Relaxed structures: P21/m HfSe3(001) on P42/nmc ZrO2(100)

1 cell of HfSe3(001) on 1 of ZrO2(100), with [010] along [010]; the film is strained by −3.3% and −3.4% in the plane and +2.2% along its normal. The learned potential PET-MAD placed the film on the substrate, for up to three pairs of terminations. DFT then relaxed up to 6 Å on each side of the interface, with the rest of the substrate held and the rest of the film rigid, and the same atoms of each slab alone.

The interface (6 Hf, 22 O, 18 Se and 11 Zr atoms), relaxed in r2SCAN+rVV10:
57
Lattice="3.5958 0 0 0 5.2012 0 0 0 60.48" pbc="T T F"
O 1.797 0.977 7.059
O 1.797 3.428 7.114
Zr 0 2.107 7.398
Zr 1.799 4.759 8.664
O 0.001 0.749 8.918
O 3.594 3.389 8.951
O 1.795 4.185 10.728
O 1.799 1.598 10.882
Zr 0.003 2.546 10.885
Zr 1.798 0 12.57
O 0 1.041 12.57
O 0 3.642 12.57
O 1.798 1.559 14.368
Zr 0 2.601 14.368
O 1.798 4.16 14.368
Zr 1.798 0 16.166
O 0 1.041 16.166
O 0 3.642 16.166
O 1.798 1.559 17.964
Zr 0 2.601 17.964
O 1.798 4.16 17.964
Zr 1.798 0 19.762
O 0 1.041 19.762
O 0 3.642 19.762
O 1.798 1.596 21.47
Zr 0 2.554 21.465
O 1.798 4.189 21.592
O 0 0.854 23.378
O 3.595 3.492 23.366
Zr 1.798 4.864 23.618
Zr 0 2.22 24.922
O 1.798 1.085 25.223
O 1.797 3.559 25.194
Se 3.591 2.298 27.951
Se 3.595 5.103 27.985
Hf 1.795 1.085 29.603
Se 1.795 3.693 30.628
Se 3.593 1.099 31.618
Hf 3.593 3.7 32.632
Se 1.803 2.531 34.291
Se 1.786 4.889 34.266
Se 3.594 1.111 37.589
Se 3.59 3.467 37.584
Hf 1.794 2.294 39.235
Se 1.795 4.893 40.249
Se 3.592 2.291 41.243
Hf 3.593 4.891 42.258
Se 1.786 0.879 43.892
Se 1.803 3.722 43.918
Se 3.594 2.302 47.215
Se 3.59 4.658 47.21
Hf 1.794 3.485 48.861
Se 1.793 0.883 49.88
Se 3.593 3.488 50.866
Hf 3.59 0.887 51.896
Se 1.785 2.084 53.517
Se 1.8 4.902 53.541

The strained slab of P21/m HfSe3(001) alone (6 Hf and 18 Se atoms), relaxed in r2SCAN+rVV10:
24
Lattice="3.5958 0 0 0 5.2012 0 0 0 40.32" pbc="T T F"
Se 3.586 2.353 7.383
Se 3.594 5.175 7.36
Hf 1.792 1.156 9.022
Se 1.793 3.757 10.037
Se 3.59 1.155 11.028
Hf 3.591 3.756 12.046
Se 1.802 2.587 13.706
Se 1.785 4.945 13.68
Se 3.593 1.167 17.003
Se 3.589 3.523 16.998
Hf 1.793 2.35 18.649
Se 1.793 4.949 19.664
Se 3.591 2.347 20.657
Hf 3.591 4.946 21.672
Se 1.785 0.934 23.307
Se 1.802 3.778 23.332
Se 3.593 2.358 26.63
Se 3.589 4.714 26.625
Hf 1.793 3.541 28.275
Se 1.792 0.939 29.294
Se 3.591 3.544 30.281
Hf 3.589 0.943 31.31
Se 1.784 2.14 32.931
Se 1.799 4.958 32.956
